Relaxed point defects in Zr4SSe7 (P3m1)

Each is one defect in a periodic cell, named by the atoms that it adds and removes. Nearby atoms may have rearranged, and its site needn't be the most stable one. Unless it was free, the lattice is the bulk crystal's, which may come from another functional.

One S vacancy (S3Se28Zr16, charge +2), relaxed in r2SCAN+rVV10:
47
Lattice="-3.7734 6.5357 -6.1604 3.7734 -6.5357 -6.1604 -11.3201 -6.5357 0" pbc="T T T"
Se -3.827 -4.316 -10.786
Se -5.65 -1.164 -10.784
Se -1.843 -1.068 -10.724
Se -7.674 -8.649 -7.8
Se -11.325 -2.327 -7.797
Se -9.439 -5.453 -7.722
Se -5.674 -5.454 -7.739
Se -1.879 -5.447 -7.723
Se -7.556 -2.192 -7.738
Se -3.776 -2.182 -7.716
Se -0.001 -2.181 -7.723
Se -5.653 1.089 -7.722
Se -1.885 1.084 -7.724
Zr -5.884 -9.674 -6.379
Zr -11.316 -0.263 -6.379
Zr -3.768 -6.552 -6.188
Zr -5.665 -3.275 -6.154
Zr -7.557 0.007 -6.187
Zr -7.561 -6.456 -6.093
Zr 0.038 -6.451 -6.091
Zr -9.368 -3.325 -6.092
Zr -1.904 -3.281 -6.128
Zr 1.789 -3.269 -6.086
Zr -3.788 -0.012 -6.127
Zr -0.02 -0.015 -6.136
Zr -1.935 3.178 -6.086
Zr -5.562 3.253 -6.094
S -7.532 -4.353 -4.702
S -0.014 -4.352 -4.691
S -3.774 2.159 -4.689
Se -7.473 -10.847 -4.627
Se -5.66 -7.699 -4.627
Se -9.44 -7.616 -4.553
Se -11.313 -4.372 -4.554
Se -3.785 -4.389 -4.576
Se -13.126 -1.054 -4.628
Se -9.495 -1.059 -4.625
Se -5.689 -1.089 -4.579
Se -1.899 -1.101 -4.559
Se -9.393 -5.427 -1.56
Se -5.711 -5.419 -1.558
Se -7.546 -2.241 -1.557
Se 0.01 -2.194 -1.561
Se -3.653 -2.112 -1.633
Se -1.894 1.1 -1.559
Zr -5.429 -3.138 -0.205
Zr -11.301 -6.528 -0.01

One Se vacancy (S4Se27Zr16, charge +2), loosely relaxed in r2SCAN+rVV10:
47
Lattice="-3.7734 6.5357 -6.1604 3.7734 -6.5357 -6.1604 -11.3201 -6.5357 0" pbc="T T T"
Se -3.794 -4.355 -10.784
Se -11.305 -4.342 -10.75
S -7.541 -4.229 -10.839
Se -1.896 -1.1 -10.772
Se -7.566 -8.725 -7.758
Se -5.653 -5.456 -7.784
Se -1.873 -5.437 -7.776
Se -3.76 -2.185 -7.783
Se 0.017 -2.146 -7.757
Se -5.709 1.064 -7.782
Se -9.427 -5.38 -7.705
Se -7.636 -2.238 -7.724
Se -1.9 1.166 -7.711
Se -3.713 4.311 -7.714
Zr -5.686 -9.752 -6.191
Zr -7.519 -6.584 -6.189
Zr -11.327 -6.518 -6.16
Zr -3.754 -6.525 -6.221
Zr 0.024 -6.479 -6.169
Zr -5.599 -3.288 -6.215
Zr -1.827 -3.273 -6.169
Zr -3.826 -0.052 -6.205
Zr -7.578 -0.018 -6.196
Zr -5.729 3.253 -6.206
Zr -3.767 6.522 -6.16
Zr 1.854 -3.284 -6.13
Zr -2.149 3.12 -5.953
Zr -9.187 -3.415 -5.946
Zr -11.327 0.289 -5.946
S -7.431 -4.415 -4.681
S -0.001 -4.356 -4.748
S -3.893 2.109 -4.685
Se -9.415 -7.618 -4.587
Se -5.647 -7.615 -4.59
Se -1.883 -7.618 -4.617
Se -3.77 -4.357 -4.622
Se -11.324 -4.293 -4.629
Se -13.155 -1.119 -4.629
Se -9.481 -1.113 -4.634
Se -5.669 -1.104 -4.617
Se -1.901 -1.087 -4.615
Se -5.757 -5.491 -1.559
Se -7.556 -2.165 -1.631
Se -3.774 -2.163 -1.62
Se -1.852 1.092 -1.596
Se -9.377 -5.473 -1.543
Zr -5.656 -3.198 -0.054

One Zr vacancy (S4Se28Zr15, charge -4), loosely relaxed in r2SCAN+rVV10:
47
Lattice="-3.7734 6.5357 -6.1604 3.7734 -6.5357 -6.1604 -11.3201 -6.5357 0" pbc="T T T"
Zr -5.678 -3.277 -12.304
S -7.54 -4.353 -10.899
Se -3.78 -4.364 -10.763
Se -5.67 -1.09 -10.762
Se -1.934 -1.114 -10.759
Se -7.547 -8.713 -7.714
Se -5.672 -5.45 -7.734
Se -9.435 -5.447 -7.729
Se -1.906 -5.441 -7.737
Se -11.318 -2.177 -7.715
Se -7.558 -2.185 -7.733
Se -3.782 -2.183 -7.707
Se -0.003 -2.162 -7.737
Se -5.665 1.073 -7.737
Se -1.875 1.081 -7.736
Zr -3.755 -6.572 -6.177
Zr 0.148 -6.509 -6.161
Zr -1.828 -3.286 -6.179
Zr -7.568 0.037 -6.176
Zr 0 0.001 -6.173
Zr -3.759 0.06 -6.179
Zr -5.561 3.385 -6.162
Zr -5.715 -9.941 -6.139
Zr -7.552 -6.55 -6.117
Zr 1.936 -3.403 -6.149
Zr -9.45 -3.264 -6.118
Zr -5.679 -3.277 -6.147
Zr -11.466 0.023 -6.138
Zr -1.977 3.383 -6.149
S -7.54 -4.352 -4.764
S -0.005 -4.358 -4.748
S -3.776 2.176 -4.749
Se -7.549 -10.842 -4.587
Se -9.439 -7.615 -4.602
Se -5.653 -7.61 -4.598
Se -11.316 -4.366 -4.601
Se -3.76 -4.344 -4.607
Se -13.162 -1.114 -4.584
Se -9.416 -1.09 -4.599
Se -5.642 -1.082 -4.607
Se -1.888 -1.089 -4.6
Se -9.381 -5.417 -1.582
Se -5.648 -5.442 -1.575
Se -7.538 -2.169 -1.575
Se -3.779 -2.181 -1.564
Se 0.004 -2.227 -1.592
Se -1.93 1.12 -1.592

One Zr vacancy (S4Se28Zr15, charge -3, atomic moments summing to 0.7 μB), relaxed in r2SCAN+rVV10:
47
Lattice="-3.7734 6.5357 -6.1604 3.7734 -6.5357 -6.1604 -11.3201 -6.5357 0" pbc="T T T"
Zr -5.676 -3.277 -12.305
S -7.543 -4.353 -10.909
Se -3.784 -4.372 -10.756
Se -5.68 -1.09 -10.759
Se -1.918 -1.106 -10.778
Se -7.56 -8.701 -7.725
Se -9.44 -5.449 -7.741
Se -5.674 -5.445 -7.743
Se -1.898 -5.439 -7.74
Se 1.859 -5.422 -7.713
Se -11.317 -2.193 -7.724
Se -7.553 -2.187 -7.74
Se -3.777 -2.179 -7.719
Se -0.011 -2.162 -7.742
Se -5.659 1.078 -7.738
Se -1.879 1.074 -7.74
Se -3.766 4.323 -7.709
Zr -5.693 -9.906 -6.151
Zr -3.76 -6.561 -6.181
Zr -11.319 -6.533 -6.17
Zr 1.912 -3.367 -6.151
Zr -5.674 -3.276 -6.152
Zr -1.846 -3.284 -6.172
Zr -7.563 0.029 -6.18
Zr -3.767 0.045 -6.171
Zr -7.548 -6.532 -6.131
Zr 0.112 -6.508 -6.148
Zr -9.432 -3.269 -6.131
Zr -11.425 0.024 -6.149
Zr -1.958 3.341 -6.148
Zr -5.581 3.354 -6.146
S -7.54 -4.352 -4.762
S -0.01 -4.343 -4.743
S -3.766 2.164 -4.742
Se -7.547 -10.832 -4.61
Se -9.434 -7.605 -4.594
Se -5.66 -7.607 -4.603
Se -11.302 -4.367 -4.592
Se -3.763 -4.345 -4.603
Se -13.154 -1.119 -4.607
Se -9.417 -1.096 -4.602
Se -5.645 -1.087 -4.604
Se -1.882 -1.087 -4.594
Se -5.647 -5.442 -1.584
Se -7.537 -2.168 -1.583
Se -3.776 -2.18 -1.556
Se -9.426 -5.443 -1.536

One interstitial S atom (S5Se28Zr16, charge -2), loosely relaxed in r2SCAN+rVV10:
49
Lattice="-3.7734 6.5357 -6.1604 3.7734 -6.5357 -6.1604 -11.3201 -6.5357 0" pbc="T T T"
Zr -11.179 -6.452 -11.986
S -7.101 -4.097 -10.901
Se -1.939 -1.117 -10.787
S -9.395 -5.421 -10.533
Se -0.115 -2.132 -7.85
Se -1.925 -5.461 -7.845
Se -3.859 -2.228 -7.778
Se -1.905 0.969 -7.849
Se -5.695 1.069 -7.844
Se -7.441 -8.705 -7.668
Se -5.705 -5.468 -7.723
Se -7.59 -2.203 -7.726
Se -11.259 -2.088 -7.665
Se -9.434 -5.445 -7.594
Zr 1.827 -3.251 -6.415
Zr -1.903 3.212 -6.413
Zr 0.023 -6.477 -6.255
Zr -5.597 3.264 -6.254
Zr -3.762 -6.56 -6.214
Zr -1.895 -3.289 -6.246
Zr -7.562 0.023 -6.214
Zr -3.798 0.007 -6.247
Zr -7.557 -6.552 -6.063
Zr -9.453 -3.266 -6.064
Zr -5.713 -3.294 -6.146
Zr -0.02 -0.011 -6.145
Zr -5.631 -9.929 -5.841
Zr -11.415 0.093 -5.84
S -0.051 -4.336 -4.889
S -3.782 2.125 -4.889
Se -1.833 -7.594 -4.718
S -7.538 -4.351 -4.713
Se -1.946 -1.12 -4.653
Se -7.494 2.212 -4.72
Se -9.498 -7.637 -4.619
Se -11.364 -4.404 -4.62
Se -3.767 -4.364 -4.638
Se -5.663 -1.077 -4.636
Se -8.009 -10.642 -4.537
Se -5.615 -7.587 -4.528
Se -13.221 -1.61 -4.536
Se -9.381 -1.068 -4.528
Se -3.646 -2.104 -1.699
Se -5.735 -5.525 -1.588
Se -7.654 -2.202 -1.589
Se 0.03 -2.057 -1.605
Se -1.768 1.054 -1.604
Se -9.425 -5.44 -1.505
Zr -5.625 -3.246 -0.294

One interstitial Se atom (S4Se29Zr16, charge -2), loosely relaxed in r2SCAN+rVV10:
49
Lattice="-3.7734 6.5357 -6.1604 3.7734 -6.5357 -6.1604 -11.3201 -6.5357 0" pbc="T T T"
Zr -11.198 -6.463 -11.982
S -7.082 -4.085 -10.912
Se -1.944 -1.12 -10.773
Se -9.381 -5.416 -10.349
Se -1.932 -5.458 -7.83
Se -0.123 -2.108 -7.814
Se -1.888 0.95 -7.814
Se -5.695 1.06 -7.83
Se -5.719 -5.463 -7.673
Se -7.592 -2.219 -7.677
Se -3.866 -2.231 -7.744
Se -7.444 -8.672 -7.639
Se -11.233 -2.106 -7.639
Se -9.429 -5.442 -7.46
Zr 1.827 -3.252 -6.42
Zr -1.906 3.214 -6.422
Zr -3.758 -6.551 -6.189
Zr 0.019 -6.472 -6.239
Zr -1.888 -3.291 -6.223
Zr -7.553 0.021 -6.19
Zr -3.796 0.014 -6.224
Zr -5.597 3.257 -6.238
Zr -5.706 -3.29 -6.097
Zr -0.025 -0.012 -6.056
Zr -7.545 -6.551 -5.977
Zr -9.445 -3.257 -5.979
Zr -5.63 -9.908 -5.848
Zr -11.395 0.081 -5.847
S -0.045 -4.334 -4.871
S -3.778 2.131 -4.871
Se -1.826 -7.599 -4.707
Se -7.497 2.219 -4.71
Se -9.495 -7.661 -4.567
Se -11.382 -4.389 -4.568
Se -3.756 -4.367 -4.604
S -7.524 -4.343 -4.643
Se -5.661 -1.064 -4.601
Se -1.965 -1.132 -4.614
Se -8.029 -10.641 -4.543
Se -5.592 -7.605 -4.486
Se -13.23 -1.632 -4.544
Se -9.384 -1.039 -4.486
Se -3.636 -2.097 -1.681
Se -5.724 -5.538 -1.584
Se -7.66 -2.184 -1.586
Se 0.027 -2.062 -1.603
Se -1.773 1.058 -1.601
Se -9.43 -5.443 -1.472
Zr -5.63 -3.248 -0.312

One interstitial Se atom (S4Se29Zr16, charge -1, atomic moments summing to 0.7 μB), loosely relaxed in r2SCAN+rVV10:
49
Lattice="-3.7734 6.5357 -6.1604 3.7734 -6.5357 -6.1604 -11.3201 -6.5357 0" pbc="T T T"
Zr -11.215 -6.473 -12.094
S -7.096 -4.093 -10.927
Se -1.924 -1.11 -10.786
Se -9.189 -5.312 -10.365
Se -1.927 -5.453 -7.822
Se -0.107 -2.114 -7.781
Se -1.886 0.967 -7.783
Se -5.686 1.061 -7.823
Se -5.73 -5.466 -7.678
Se -7.6 -2.227 -7.677
Se -3.867 -2.23 -7.74
Se -7.482 -8.675 -7.64
Se -11.255 -2.139 -7.644
Se -9.454 -5.456 -7.443
Zr 1.822 -3.256 -6.352
Zr -1.909 3.209 -6.355
Zr -3.767 -6.547 -6.198
Zr 0.015 -6.466 -6.224
Zr -1.906 -3.297 -6.207
Zr -7.554 0.017 -6.2
Zr -3.81 0.002 -6.209
Zr -5.596 3.25 -6.224
Zr -5.708 -3.295 -6.094
Zr -7.546 -6.549 -5.974
Zr -9.446 -3.259 -5.976
Zr -0.046 -0.024 -6.032
Zr -5.615 -9.878 -5.934
Zr -11.361 0.077 -5.938
S -0.061 -4.348 -4.846
S -3.798 2.125 -4.849
Se -1.832 -7.617 -4.711
Se -7.516 2.225 -4.71
Se -3.767 -4.379 -4.596
S -7.533 -4.346 -4.639
Se -5.678 -1.07 -4.598
Se -1.975 -1.137 -4.593
Se -7.969 -10.733 -4.523
Se -9.487 -7.684 -4.545
Se -5.591 -7.627 -4.498
Se -11.402 -4.369 -4.546
Se -13.282 -1.534 -4.524
Se -9.401 -1.026 -4.5
Se -3.645 -2.101 -1.695
Se -5.709 -5.527 -1.608
Se -7.643 -2.178 -1.605
Se 0.024 -2.084 -1.6
Se -1.793 1.067 -1.6
Se -9.423 -5.437 -1.524
Zr -5.588 -3.225 -0.318

One interstitial Zr atom (S4Se28Zr17, charge +4), relaxed in r2SCAN+rVV10:
49
Lattice="-3.7734 6.5357 -6.1604 3.7734 -6.5357 -6.1604 -11.3201 -6.5357 0" pbc="T T T"
S -7.527 -4.48 -10.96
Se -3.767 -4.358 -10.776
Se -5.63 -1.144 -10.727
Se -1.853 -1.066 -10.749
Zr -7.549 -6.438 -9.284
Se -11.302 -2.276 -7.804
Se -1.861 1.028 -7.752
Se -5.612 1.117 -7.788
Se -7.578 -8.639 -7.678
Se -9.44 -5.495 -7.681
Se -5.687 -5.456 -7.677
Se -1.917 -5.47 -7.738
Se -7.556 -2.186 -7.722
Se -3.807 -2.19 -7.708
Se -0.014 -2.172 -7.713
Zr -11.32 0.003 -6.555
Zr -7.459 0.082 -6.281
Zr -5.648 -9.812 -6.159
Zr -1.917 -3.306 -6.157
Zr -1.914 3.166 -6.215
Zr -3.689 -6.582 -6.102
Zr 0.003 -6.514 -6.138
Zr -9.412 -3.274 -6.143
Zr 1.76 -3.313 -6.075
Zr -5.667 -3.182 -6.069
Zr -0.099 -0.08 -6.058
Zr -3.774 0.025 -6.14
Zr -5.594 3.286 -6.128
Zr -7.55 -6.52 -5.815
S -3.741 2.192 -4.753
S -0.036 -4.372 -4.721
S -7.567 -4.297 -4.688
Se -13.16 -1.064 -4.677
Se -9.454 -1.028 -4.666
Se -7.537 -10.884 -4.619
Se -3.797 -4.376 -4.576
Se -11.31 -4.342 -4.604
Se -5.694 -1.028 -4.572
Se -9.479 -7.656 -4.497
Se -5.608 -7.683 -4.523
Se -1.934 -1.118 -4.537
Se -9.498 -5.385 -1.677
Se -5.606 -5.405 -1.699
Se -7.556 -2.19 -1.561
Se -3.738 -2.157 -1.582
Se 0.018 -2.166 -1.594
Se -1.924 1.137 -1.605
Zr -5.566 -3.246 -0.072
Zr -0.078 0.04 -0.086

One interstitial Zr atom (S4Se28Zr17, charge +3, atomic moments summing to 0.7 μB), loosely relaxed in r2SCAN+rVV10:
49
Lattice="-3.7734 6.5357 -6.1604 3.7734 -6.5357 -6.1604 -11.3201 -6.5357 0" pbc="T T T"
S -7.532 -4.413 -10.912
Se -11.317 -4.352 -10.776
Se -3.764 -4.36 -10.769
Se -1.86 -1.069 -10.757
Se -5.637 -1.135 -10.729
Zr -7.547 -6.457 -9.293
Se -11.308 -2.227 -7.79
Se -1.865 1.035 -7.753
Se -5.625 1.112 -7.784
Se -7.571 -8.693 -7.714
Se -9.481 -5.464 -7.726
Se -1.913 -5.468 -7.733
Se -5.638 -5.433 -7.714
Se -7.55 -2.182 -7.727
Se -3.802 -2.188 -7.702
Se -0.013 -2.175 -7.719
Zr -11.328 0 -6.372
Zr -7.48 0.077 -6.273
Zr -5.642 -9.821 -6.152
Zr -9.417 -3.27 -6.155
Zr -1.912 -3.303 -6.154
Zr -1.9 3.185 -6.226
Zr -3.711 -6.581 -6.1
Zr -0.002 -6.516 -6.139
Zr 1.774 -3.298 -6.078
Zr -5.678 -3.197 -6.07
Zr -0.072 -0.071 -6.074
Zr -3.773 0.027 -6.142
Zr -5.599 3.283 -6.134
Zr -7.539 -6.51 -5.962
S -3.743 2.193 -4.764
S -0.027 -4.368 -4.723
S -7.567 -4.326 -4.716
Se -3.793 -4.371 -4.574
Se -11.312 -4.345 -4.609
Se -13.22 -1.1 -4.632
Se -9.399 -1.072 -4.622
Se -5.688 -1.037 -4.577
Se -5.643 -7.66 -4.542
Se -9.446 -7.637 -4.526
Se -1.92 -1.11 -4.547
Se -9.463 -5.41 -1.653
Se -5.64 -5.427 -1.663
Se -7.554 -2.19 -1.558
Se -3.749 -2.162 -1.578
Se 0.011 -2.168 -1.599
Se -1.92 1.133 -1.6
Zr -5.583 -3.262 -0.062
Zr -0.06 0.042 -0.089

S in place of one Zr atom (S5Se28Zr15, charge -2), relaxed in r2SCAN+rVV10:
48
Lattice="-3.7734 6.5357 -6.1604 3.7734 -6.5357 -6.1604 -11.3201 -6.5357 0" pbc="T T T"
Zr -5.676 -3.388 -12.051
Se -1.888 -1.093 -10.764
Se -9.475 -7.609 -10.721
Se -5.676 -1.089 -10.679
S -7.223 -4.565 -10.574
Se -7.888 -8.553 -7.849
Se -9.523 -5.404 -7.765
Se -0.124 -2.17 -7.768
Se -1.922 1.116 -7.77
Se -5.653 -5.478 -7.727
Se -1.946 -5.507 -7.709
Se -7.559 -2.185 -7.736
Se -3.819 -2.192 -7.715
Se -11.322 -2.115 -7.658
Se -5.68 1.071 -7.749
Se -9.44 1.08 -7.633
S -5.32 -9.977 -6.894
Zr -7.582 -6.6 -6.198
Zr -9.422 -3.319 -6.154
Zr -1.884 -3.313 -6.158
Zr -13.22 -3.221 -6.161
Zr 1.875 -3.246 -6.22
Zr -3.766 0.033 -6.161
Zr -0.047 0.008 -6.203
Zr -5.624 3.297 -6.193
Zr -7.562 -12.94 -6.123
Zr -0.039 -6.518 -6.127
Zr -5.69 -3.321 -6.134
Zr -7.507 -0.037 -6.137
Zr -3.885 -6.598 -6.045
Zr -11.234 0.054 -5.915
S -7.56 -4.374 -4.777
S -0.047 -4.362 -4.767
S -3.759 2.186 -4.777
Se -7.554 -10.842 -4.718
Se -5.717 -7.666 -4.67
Se -9.5 -7.615 -4.599
Se -11.343 -4.363 -4.587
Se -3.802 -4.362 -4.554
Se -5.627 -1.111 -4.574
Se -1.911 -1.088 -4.594
Se -9.344 -1.173 -4.515
Se -7.408 2.131 -4.535
Se -9.295 -5.484 -1.654
Se -7.389 -2.275 -1.616
Se 0.021 -2.125 -1.588
Se -1.935 1.065 -1.598
Se -3.818 -2.221 -1.491

S in place of one Zr atom (S5Se28Zr15, charge -1, atomic moments summing to 0.7 μB), loosely relaxed in r2SCAN+rVV10:
48
Lattice="-3.7734 6.5357 -6.1604 3.7734 -6.5357 -6.1604 -11.3201 -6.5357 0" pbc="T T T"
Zr -11.366 -6.447 -12.235
Zr -5.648 -3.387 -12.09
Se -9.454 -7.62 -10.715
S -7.367 -4.468 -10.74
Se -5.668 -1.093 -10.696
Se -1.909 -1.11 -10.746
Se -7.749 -8.626 -7.808
Se -9.467 -5.443 -7.76
Se -7.554 -2.182 -7.754
Se -0.046 -2.185 -7.765
Se -5.668 1.082 -7.761
Se -1.893 1.112 -7.764
Se -5.652 -5.481 -7.736
Se -1.953 -5.522 -7.725
Se -3.796 -2.194 -7.729
Se -11.326 -2.107 -7.676
Se -9.429 1.067 -7.659
S -5.515 -9.909 -6.788
Zr -9.417 -3.317 -6.178
Zr -5.687 -3.307 -6.163
Zr -1.868 -3.308 -6.188
Zr -13.217 -3.228 -6.157
Zr -7.503 -0.03 -6.161
Zr -3.754 0.03 -6.173
Zr -0.014 -0.006 -6.2
Zr -5.617 3.285 -6.199
Zr -7.538 -6.566 -6.129
Zr -0.052 -6.531 -6.14
Zr 1.876 -3.291 -6.14
Zr -3.878 -6.57 -6.045
Zr -11.221 0.032 -5.934
S -7.559 -4.353 -4.776
S -0.049 -4.37 -4.763
S -3.764 2.18 -4.786
Se -7.555 -10.855 -4.662
Se -5.701 -7.658 -4.631
Se -9.471 -7.617 -4.581
Se -11.331 -4.364 -4.606
Se -3.792 -4.341 -4.578
Se -5.625 -1.116 -4.593
Se -1.9 -1.101 -4.614
Se -9.342 -1.164 -4.533
Se -7.424 2.129 -4.543
Se -9.352 -5.403 -1.606
Se -7.534 -2.3 -1.573
Se 0.015 -2.111 -1.582
Se -1.909 1.064 -1.572
Se -3.836 -2.223 -1.513

Se in place of one Zr atom (S4Se29Zr15, charge -2), relaxed in r2SCAN+rVV10:
48
Lattice="-3.7734 6.5357 -6.1604 3.7734 -6.5357 -6.1604 -11.3201 -6.5357 0" pbc="T T T"
Zr -5.671 -3.273 -12.296
Se -0.007 -0.005 -12.297
S -7.536 -4.348 -10.89
Se -9.441 -7.622 -10.762
Se -11.321 -4.352 -10.757
Se -1.855 -1.079 -10.806
Se -3.771 -4.355 -10.723
Se -5.656 -1.08 -10.719
Se -9.439 -5.452 -7.755
Se -7.553 -8.704 -7.691
Se -5.664 -5.443 -7.728
Se -1.899 -5.427 -7.743
Se -11.323 -2.19 -7.698
Se -7.544 -2.184 -7.734
Se -3.777 -2.187 -7.719
Se -0.012 -2.184 -7.741
Se -5.649 1.055 -7.746
Se -1.893 1.074 -7.746
Se -3.774 4.366 -7.69
Zr -11.313 -6.529 -6.163
Zr -3.77 -6.544 -6.164
Zr -0.03 -6.506 -6.169
Zr -7.563 0.002 -6.165
Zr -3.746 0.01 -6.154
Zr -5.652 3.212 -6.176
Zr -5.625 -9.783 -6.096
Zr -7.566 -6.507 -6.118
Zr -9.422 -3.288 -6.125
Zr -5.681 -3.28 -6.133
Zr -1.856 -3.255 -6.146
Zr 1.853 -3.247 -6.125
Zr -11.295 0.025 -6.11
Zr -1.893 3.224 -6.127
S -7.54 -4.346 -4.735
S -0.011 -4.348 -4.743
S -3.775 2.158 -4.749
Se -9.423 -7.607 -4.557
Se -5.671 -7.593 -4.562
Se -11.303 -4.346 -4.564
Se -3.772 -4.349 -4.581
Se -9.424 -1.106 -4.563
Se -5.655 -1.091 -4.585
Se -1.88 -1.084 -4.548
Se -5.666 -5.455 -1.591
Se -7.553 -2.181 -1.586
Se -3.783 -2.186 -1.559
Se -9.46 -5.454 -1.496
Se -1.871 1.083 -1.53

Se in place of one Zr atom (S4Se29Zr15, charge -1, atomic moments summing to 0.6 μB), relaxed in r2SCAN+rVV10:
48
Lattice="-3.7734 6.5357 -6.1604 3.7734 -6.5357 -6.1604 -11.3201 -6.5357 0" pbc="T T T"
Zr -5.671 -3.275 -12.294
Se -0.005 -0.004 -12.299
S -7.536 -4.352 -10.904
Se -9.452 -7.62 -10.756
Se -11.326 -4.372 -10.756
Se -1.852 -1.071 -10.786
Se -3.766 -4.358 -10.731
Se -5.657 -1.08 -10.734
Se -7.557 -8.711 -7.705
Se -9.435 -5.449 -7.741
Se -5.663 -5.446 -7.731
Se -1.896 -5.435 -7.74
Se -11.324 -2.188 -7.711
Se -7.549 -2.18 -7.728
Se -3.772 -2.179 -7.713
Se -0.015 -2.18 -7.742
Se -5.654 1.075 -7.743
Se -1.895 1.077 -7.743
Zr -11.315 -6.532 -6.165
Zr -3.775 -6.54 -6.165
Zr -0.01 -6.497 -6.157
Zr -7.555 0.004 -6.166
Zr -5.636 3.236 -6.16
Zr -5.643 -9.797 -6.11
Zr -7.558 -6.52 -6.128
Zr -9.43 -3.285 -6.131
Zr -5.675 -3.278 -6.134
Zr -1.859 -3.262 -6.14
Zr 1.852 -3.247 -6.127
Zr -11.309 0.011 -6.115
Zr -3.756 0.018 -6.144
Zr -1.885 3.227 -6.126
S -7.545 -4.353 -4.751
S -0.01 -4.346 -4.736
S -3.769 2.166 -4.742
Se -9.425 -7.606 -4.559
Se -5.664 -7.606 -4.564
Se -11.3 -4.357 -4.558
Se -3.77 -4.357 -4.58
Se -9.419 -1.101 -4.567
Se -5.661 -1.088 -4.583
Se -1.882 -1.085 -4.566
Se -5.668 -5.454 -1.578
Se -7.554 -2.18 -1.575
Se -9.468 -5.464 -1.505
Se -3.785 -2.183 -1.546
Se 0.007 -2.154 -1.53
Se -1.861 1.084 -1.532

Zr in place of one S atom (S3Se28Zr17, charge +2, atomic moments summing to 1.3 μB), loosely relaxed in r2SCAN+rVV10:
48
Lattice="-3.7734 6.5357 -6.1604 3.7734 -6.5357 -6.1604 -11.3201 -6.5357 0" pbc="T T T"
Zr -0.01 -0.003 -12.316
Se -3.86 -4.35 -10.794
Se -5.704 -1.165 -10.793
Se -9.366 -7.546 -10.732
Se -11.212 -4.337 -10.73
Se -1.883 -1.085 -10.725
Zr -7.673 -4.411 -9.174
Se -5.66 -5.414 -7.86
Se -9.53 -5.495 -7.783
Se -1.857 -5.446 -7.754
Se -7.522 -2.187 -7.845
Se -7.603 -8.708 -7.735
Se 1.896 -5.418 -7.708
Se -11.343 -2.233 -7.732
Se -3.765 -2.172 -7.719
Se 0.021 -2.166 -7.696
Se -5.648 1.111 -7.749
Se -1.867 1.097 -7.702
Se -3.741 4.35 -7.704
Zr -5.714 -9.789 -6.298
Zr -11.331 -0.059 -6.29
Zr -3.739 -6.575 -6.229
Zr -1.84 -3.264 -6.159
Zr -3.743 0.042 -6.158
Zr -7.563 0.054 -6.214
Zr -11.317 -6.533 -6.078
Zr -7.557 -6.515 -6.13
Zr 0.021 -6.488 -6.125
Zr -9.429 -3.286 -6.116
Zr 1.858 -3.277 -6.067
Zr -5.597 -3.23 -6.082
Zr -1.906 3.24 -6.07
Zr -5.608 3.263 -6.127
S -7.536 -4.351 -4.794
S -0.022 -4.362 -4.715
S -3.788 2.163 -4.714
Se -5.625 -7.692 -4.646
Se -3.787 -4.417 -4.617
Se -5.712 -1.073 -4.611
Se -1.895 -1.095 -4.552
Se -9.471 -1.027 -4.64
Se -9.402 -7.619 -4.524
Se -11.299 -4.337 -4.516
Se -7.561 -2.206 -1.653
Se -9.442 -5.457 -1.611
Se -5.687 -5.445 -1.643
Se -3.729 -2.151 -1.597
Zr -5.597 -3.226 -0.174

Zr in place of one S atom (S3Se28Zr17, charge +4), loosely relaxed in r2SCAN+rVV10:
48
Lattice="-3.7734 6.5357 -6.1604 3.7734 -6.5357 -6.1604 -11.3201 -6.5357 0" pbc="T T T"
Zr -11.31 -6.53 -12.317
Se -3.86 -4.32 -10.792
Se -5.676 -1.182 -10.792
Se -9.351 -7.542 -10.743
Se -11.207 -4.327 -10.742
Se -1.868 -1.079 -10.719
Zr -7.621 -4.391 -9.166
Se -9.447 -5.452 -7.758
Se -1.862 -5.457 -7.779
Se -5.701 -5.442 -7.836
Se -7.563 -2.211 -7.83
Se -5.659 1.114 -7.777
Se -7.615 -8.675 -7.713
Se -11.321 -2.258 -7.71
Se -3.788 -2.186 -7.736
Se 0.011 -2.155 -7.714
Se -1.861 1.085 -7.716
Zr -5.73 -9.783 -6.329
Zr -11.337 -0.072 -6.328
Zr -3.658 -6.6 -6.204
Zr -1.869 -3.305 -6.189
Zr -3.797 0.036 -6.187
Zr -7.546 0.133 -6.198
Zr 0.064 -6.489 -6.133
Zr 1.837 -3.293 -6.072
Zr -5.595 -3.23 -6.076
Zr -0.125 -0.072 -6.067
Zr -1.933 3.236 -6.073
Zr -5.587 3.3 -6.135
Zr -7.564 -6.567 -5.997
Zr -9.468 -3.269 -5.993
S -7.525 -4.346 -4.76
Se -5.596 -7.675 -4.651
S -0.03 -4.367 -4.727
S -3.798 2.16 -4.727
Se -3.778 -4.417 -4.618
Se -5.712 -1.064 -4.616
Se -1.934 -1.117 -4.555
Se -9.446 -1.011 -4.649
Se -9.444 -7.604 -4.523
Se -11.307 -4.378 -4.523
Se -5.68 -5.441 -1.651
Se -7.554 -2.198 -1.655
Se -9.437 -5.449 -1.628
Se 0.043 -2.183 -1.564
Se -3.702 -2.135 -1.623
Se -1.869 1.13 -1.563
Zr -5.571 -3.214 -0.224
